Relaxed structures from a DFT study of one Ga atom on free-standing monolayer 1T-TiS2 with one S vacancy in the upper face

They can include metastable forms and reference structures, such as a clean host or a free molecule. Learned potentials proposed many of the starting structures, and made any amorphous part.

A slab (GaS31Ti16, net moment 1 μB), relaxed in r2SCAN+rVV10:
48
Lattice="13.645 0 0 -6.8225 11.8169 0 0 0 17" pbc="T T F"
S 3.546 1.991 6.169
S 10.095 1.991 6.167
S 6.821 7.655 6.186
S -0.002 1.835 6.302
S 6.82 1.937 6.278
S -1.74 4.896 6.252
S 1.738 4.894 6.254
S 5.144 4.86 6.283
S 8.495 4.86 6.28
S -3.417 7.814 6.303
S -0.001 7.822 6.314
S 3.415 7.814 6.301
S -5.168 10.797 6.337
S -1.702 10.768 6.302
S 1.698 10.768 6.3
S 5.165 10.797 6.336
Ti 1.983 1.077 7.457
Ti 11.658 1.08 7.456
Ti -0.004 3.917 7.492
Ti 6.822 9.457 7.481
Ti 5.21 0.919 7.714
Ti 8.429 0.92 7.712
Ti 3.477 3.957 7.719
Ti 10.161 3.959 7.717
Ti 5.073 6.747 7.741
Ti 8.568 6.743 7.742
Ti -1.744 6.886 7.697
Ti 1.737 6.889 7.691
Ti -3.444 9.815 7.711
Ti -0.002 9.786 7.696
Ti 3.44 9.819 7.707
Ti 6.821 3.876 7.758
S 1.68 2.837 9.033
S 11.962 2.837 9.033
S 5.114 2.895 9.134
S 8.527 2.894 9.133
S -0.001 5.799 9.077
S -1.725 8.812 9.117
S 1.721 8.81 9.115
S 5.182 8.834 9.066
S 8.457 8.835 9.068
S -3.478 11.805 9.059
S 3.472 11.805 9.057
S 6.82 5.84 9.15
S -3.377 5.861 9.16
S 3.375 5.861 9.158
S -0.002 11.729 9.157
Ga -0.003 3.842 10.833

A slab (GaS31Ti16, net moment 1 μB), relaxed in r2SCAN+rVV10:
48
Lattice="13.645 0 0 -6.8225 11.8169 0 0 0 17" pbc="T T F"
S 3.557 2.056 6.168
S 10.092 2.057 6.18
S 6.826 7.716 6.182
S 6.823 2.001 6.277
S -1.723 4.95 6.309
S 1.696 4.938 6.308
S 5.141 4.915 6.279
S 8.514 4.92 6.292
S -3.399 7.852 6.312
S -0.011 7.873 6.324
S 3.398 7.871 6.309
S -1.699 10.819 6.31
S 1.69 10.825 6.309
S 5.163 10.862 6.347
S -0.002 1.913 6.36
S -5.168 10.861 6.36
Ti 11.646 1.148 7.479
Ti 1.994 1.151 7.457
Ti 6.818 9.518 7.48
Ti 5.224 0.967 7.697
Ti 8.428 0.982 7.72
Ti -0.066 3.957 7.658
Ti 3.447 4.043 7.693
Ti 6.86 3.96 7.734
Ti 5.064 6.817 7.722
Ti 1.698 6.921 7.709
Ti -3.428 9.782 7.662
Ti 0.016 9.837 7.717
Ti 3.443 9.872 7.707
Ti 10.181 4.014 7.756
Ti 8.565 6.811 7.761
Ti -1.687 6.905 7.775
S 3.341 0.037 9.074
S 10.284 0.045 9.068
S 1.702 2.88 9.071
S 11.932 2.887 9.066
S 5.123 2.962 9.14
S 8.515 2.957 9.145
S 0 5.88 9.131
S 6.816 5.901 9.144
S -1.734 8.879 9.135
S 1.72 8.872 9.128
S 5.178 8.887 9.067
S 8.463 8.894 9.068
S -3.392 5.922 9.191
S 3.383 5.917 9.161
S -0.009 11.789 9.165
Ga 3.403 1.964 10.832

A slab (GaS31Ti16, net moment 1 μB), relaxed in r2SCAN+rVV10:
48
Lattice="13.645 0 0 -6.8225 11.8169 0 0 0 17" pbc="T T F"
S 3.473 2.091 6.167
S 10.018 2.094 6.181
S 6.748 7.764 6.167
S -0.079 1.955 6.333
S 6.756 2.043 6.28
S 8.431 4.944 6.28
S -1.785 4.966 6.296
S 1.632 4.971 6.299
S 5.059 4.957 6.286
S -3.474 7.875 6.253
S -0.072 7.919 6.307
S 3.334 7.918 6.299
S -5.251 10.91 6.295
S -1.735 10.887 6.253
S 1.629 10.88 6.296
S 5.09 10.908 6.333
Ti 1.901 1.185 7.45
Ti 11.576 1.195 7.478
Ti 6.747 9.578 7.451
Ti -3.449 9.869 7.498
Ti 5.146 1.047 7.721
Ti 8.354 1.035 7.735
Ti -0.074 3.941 7.701
Ti 3.373 4.063 7.715
Ti 10.103 4.065 7.735
Ti 8.488 6.837 7.721
Ti -1.758 6.881 7.697
Ti 1.617 6.944 7.682
Ti 4.99 6.864 7.715
Ti -0.016 9.899 7.697
Ti 3.372 9.91 7.701
Ti 6.75 3.981 7.762
S 3.272 0.051 9.033
S 8.414 8.958 9.033
S 10.218 0.087 9.064
S 1.64 2.917 9.051
S 11.857 2.925 9.064
S 5.038 2.998 9.133
S 8.444 3.003 9.149
S -0.074 5.932 9.111
S 6.745 5.955 9.133
S -1.824 8.931 9.079
S 1.648 8.915 9.111
S 5.116 8.938 9.051
S 6.741 0.007 9.161
S 3.315 5.964 9.15
S 10.187 5.976 9.161
Ga -3.523 9.912 10.833

A slab (GaS31Ti16, net moment 1 μB), relaxed in r2SCAN+rVV10:
48
Lattice="13.645 0 0 -6.8225 11.8169 0 0 0 17" pbc="T T F"
Ga 12.064 0.913 6.172
S 3.543 2.05 7.811
S 6.818 7.723 7.812
S 6.84 1.986 7.929
S 10.162 2.01 7.888
S 5.129 4.916 7.936
S 8.522 4.899 7.929
S -3.398 7.858 7.919
S 0.002 7.877 7.931
S -1.682 10.829 7.919
S -1.7 4.918 7.96
S 1.695 4.927 7.96
S 3.403 7.886 7.961
S 1.713 10.829 7.961
S -5.165 10.859 7.954
S -0.061 1.886 8.091
S 5.158 10.926 8.091
Ti 2.014 1.119 9.126
Ti 6.86 9.513 9.127
Ti -1.708 6.92 9.335
Ti 1.696 6.899 9.33
Ti -0.025 9.835 9.337
Ti -3.418 9.851 9.303
Ti 5.224 0.984 9.356
Ti 8.418 0.96 9.406
Ti 11.616 1.171 9.385
Ti 6.833 3.932 9.399
Ti -0.008 3.995 9.4
Ti 3.457 4.01 9.379
Ti 10.2 4.045 9.405
Ti 5.076 6.818 9.379
Ti 8.582 6.8 9.356
Ti 3.359 9.828 9.402
S 3.362 0.024 10.69
S 1.713 2.87 10.69
S -1.732 8.877 10.746
S 5.193 8.897 10.691
S 8.482 8.892 10.69
S -1.706 2.965 10.827
S 5.12 2.951 10.774
S 8.52 2.959 10.782
S 0 5.925 10.776
S 3.389 5.92 10.802
S 6.827 5.906 10.773
S -3.385 5.957 10.813
S 1.691 8.854 10.777
S -0.03 11.769 10.813
S 3.401 11.812 10.828

A slab (GaS31Ti16, net moment 1 μB), relaxed in r2SCAN+rVV10:
48
Lattice="13.645 0 0 -6.8225 11.8169 0 0 0 17" pbc="T T F"
Ga -0.005 0.006 6.187
S 3.544 2.049 7.83
S 10.1 2.046 7.834
S 6.82 7.724 7.833
S 6.821 1.992 7.933
S -1.707 4.934 7.947
S 1.704 4.932 7.947
S 5.131 4.916 7.937
S 8.508 4.915 7.935
S -3.405 7.875 7.949
S -0.002 7.879 7.937
S 3.404 7.875 7.947
S -1.701 10.828 7.948
S 1.695 10.827 7.946
S -0.003 1.902 8.016
S -5.178 10.868 8.013
S 5.175 10.869 8.015
Ti 2.012 1.16 9.169
Ti 11.63 1.163 9.176
Ti 6.823 9.495 9.172
Ti -1.707 6.894 9.329
Ti 1.7 6.897 9.32
Ti -0.002 9.851 9.328
Ti 5.215 0.988 9.386
Ti 8.425 0.987 9.384
Ti 6.824 3.937 9.404
Ti -0.004 3.99 9.378
Ti 3.46 4.023 9.386
Ti 10.181 4.026 9.385
Ti 5.068 6.809 9.387
Ti 8.575 6.806 9.388
Ti -3.368 9.821 9.381
Ti 3.364 9.825 9.378
S 3.359 0.028 10.72
S 10.277 0.026 10.722
S 1.703 2.901 10.717
S 11.939 2.902 10.722
S 5.16 8.891 10.718
S 8.478 8.893 10.721
S 5.119 2.959 10.789
S 8.52 2.958 10.79
S -3.376 5.931 10.813
S 0 5.909 10.765
S 3.375 5.929 10.809
S 6.819 5.903 10.79
S -1.71 8.865 10.768
S 1.704 8.863 10.765
S -0.003 11.775 10.812

A slab (GaS31Ti16, net moment 1 μB), relaxed in r2SCAN+rVV10:
48
Lattice="13.645 0 0 -6.8225 11.8169 0 0 0 17" pbc="T T F"
S 3.619 2.017 6.181
S 10.157 2.014 6.169
S 6.885 7.674 6.181
S 6.885 1.96 6.278
S -1.629 4.9 6.305
S 1.792 4.908 6.309
S 5.195 4.879 6.296
S 8.568 4.874 6.278
S -3.329 7.832 6.312
S 0.077 7.833 6.321
S 3.468 7.811 6.309
S -5.094 10.819 6.345
S -1.624 10.785 6.312
S 1.764 10.778 6.305
S 0.07 1.873 6.358
S 5.236 10.82 6.358
Ti 2.063 1.104 7.477
Ti 11.72 1.112 7.457
Ti 6.898 9.478 7.477
Ti 5.284 0.941 7.725
Ti 8.488 0.926 7.694
Ti 0.126 3.921 7.655
Ti 6.858 3.919 7.736
Ti 10.264 4.003 7.693
Ti 8.65 6.771 7.725
Ti -1.637 6.878 7.717
Ti 3.49 9.746 7.655
Ti -3.375 9.827 7.715
Ti 0.048 9.796 7.717
Ti 3.528 3.972 7.759
Ti 5.147 6.776 7.759
Ti 1.744 6.871 7.765
S 3.424 0.006 9.07
S -1.634 2.841 9.072
S 1.78 2.848 9.062
S 5.193 2.918 9.145
S 8.587 2.92 9.141
S 0.069 5.841 9.131
S 6.892 5.861 9.145
S -1.655 8.834 9.132
S 1.799 8.837 9.131
S 8.529 8.849 9.07
S 5.247 8.852 9.061
S 3.546 11.812 9.072
S -3.314 5.88 9.166
S 3.461 5.88 9.186
S 0.074 11.747 9.166
Ga 10.314 1.923 10.831

A slab (GaS31Ti16, net moment 1 μB), relaxed in r2SCAN+rVV10:
48
Lattice="13.645 0 0 -6.8225 11.8169 0 0 0 17" pbc="T T F"
S 3.498 2.068 6.124
S 6.808 2.014 6.22
S 10.068 2.058 6.167
S 6.792 7.716 6.181
S -0.042 1.919 6.338
S -1.743 4.939 6.32
S 1.657 4.941 6.307
S 5.099 4.913 6.288
S 8.487 4.919 6.285
S -3.43 7.838 6.309
S -0.038 7.852 6.312
S 3.365 7.865 6.31
S -1.732 10.788 6.26
S 1.653 10.82 6.303
S 5.136 10.859 6.345
S -5.203 10.862 6.37
Ti 1.945 1.164 7.44
Ti 11.616 1.148 7.475
Ti 6.791 9.516 7.483
Ti 5.183 0.962 7.568
Ti 8.401 0.994 7.687
Ti -0.049 3.912 7.71
Ti 3.386 4.034 7.693
Ti 6.823 3.951 7.73
Ti 10.161 4.014 7.74
Ti 5.03 6.817 7.723
Ti 1.666 6.91 7.722
Ti -3.451 9.775 7.666
Ti -0.027 9.79 7.684
Ti 3.408 9.872 7.693
Ti 8.535 6.803 7.753
Ti -1.724 6.862 7.763
S 3.33 0.041 9.031
S 10.239 0.044 9.05
S 1.684 2.877 9.053
S 5.082 2.926 9.094
S 8.477 2.945 9.132
S 11.895 2.871 9.073
S -0.028 5.88 9.143
S 6.781 5.89 9.138
S -1.76 8.881 9.125
S 1.677 8.878 9.119
S 5.142 8.885 9.063
S 8.434 8.888 9.067
S -0.064 11.803 9.134
S 3.355 5.91 9.16
S 10.221 5.917 9.189
Ga 4.966 0.972 10.876

A slab (GaS31Ti16, net moment 1 μB), relaxed in r2SCAN+rVV10:
48
Lattice="13.645 0 0 -6.8225 11.8169 0 0 0 17" pbc="T T F"
S 3.507 2.063 6.168
S 10.057 2.064 6.177
S 6.787 7.727 6.178
S -0.033 1.926 6.339
S 6.787 2.01 6.272
S -1.743 4.939 6.305
S 1.67 4.941 6.31
S 5.097 4.926 6.29
S 8.471 4.92 6.288
S -3.432 7.863 6.303
S -0.036 7.878 6.309
S 3.368 7.88 6.307
S -1.727 10.836 6.32
S 1.658 10.84 6.303
S -5.208 10.876 6.347
S 5.135 10.873 6.346
Ti 1.937 1.169 7.461
Ti 11.618 1.161 7.481
Ti 6.788 9.528 7.479
Ti -3.473 9.826 7.645
Ti 5.178 1.016 7.704
Ti 8.408 1.01 7.709
Ti -0.027 3.916 7.715
Ti 3.416 4.034 7.723
Ti 10.14 4.02 7.741
Ti -1.727 6.834 7.705
Ti 5.03 6.83 7.727
Ti 8.532 6.813 7.738
Ti 1.665 6.913 7.703
Ti -0.006 9.83 7.687
Ti 3.411 9.881 7.697
Ti 6.79 3.957 7.759
S 3.304 0.043 9.073
S 10.253 0.055 9.06
S 1.679 2.891 9.066
S 11.896 2.887 9.069
S 5.08 2.963 9.135
S 8.483 2.966 9.146
S -0.036 5.894 9.125
S 6.782 5.914 9.143
S -1.764 8.884 9.134
S 1.683 8.884 9.119
S 5.144 8.9 9.064
S 8.433 8.905 9.062
S -3.419 5.932 9.17
S 3.352 5.931 9.164
S -0.034 11.804 9.184
Ga -1.854 10.859 10.832

A slab (S31Ti16), relaxed in r2SCAN+rVV10:
47
Lattice="13.645 0 0 -6.8225 11.8169 0 0 0 17" pbc="T T F"
S 3.474 2.011 7.004
S 10.015 2.011 7
S 6.743 7.675 7.006
S -0.074 1.875 7.15
S 6.742 1.952 7.142
S -1.787 4.902 7.123
S 1.648 4.891 7.134
S 8.422 4.87 7.129
S -3.469 7.82 7.13
S -0.073 7.84 7.12
S 3.344 7.823 7.131
S -5.22 10.81 7.127
S -1.758 10.793 7.131
S 1.619 10.798 7.124
S 5.046 4.878 7.154
S 5.109 10.83 7.165
Ti 1.898 1.082 8.264
Ti 11.591 1.121 8.289
Ti 6.778 9.499 8.278
Ti -0.093 3.892 8.501
Ti 1.601 6.876 8.51
Ti -3.485 9.801 8.517
Ti -0.072 9.79 8.536
Ti 3.351 9.83 8.489
Ti 5.126 0.927 8.573
Ti 8.373 0.942 8.562
Ti 6.754 3.897 8.622
Ti 3.359 3.969 8.585
Ti 10.114 3.983 8.559
Ti 5.002 6.799 8.58
Ti 8.511 6.777 8.564
Ti -1.777 6.853 8.552
S 3.263 0.002 9.87
S 10.222 0.002 9.872
S 1.64 2.827 9.861
S 11.87 2.843 9.882
S -0.062 5.848 9.936
S -1.793 8.839 9.946
S 1.657 8.832 9.932
S 5.121 8.856 9.863
S 8.39 8.869 9.882
S 5.034 2.908 9.977
S 8.456 2.913 9.98
S 3.325 5.878 9.985
S 6.749 5.877 9.978
S 10.193 5.89 10
S -0.071 11.754 9.994
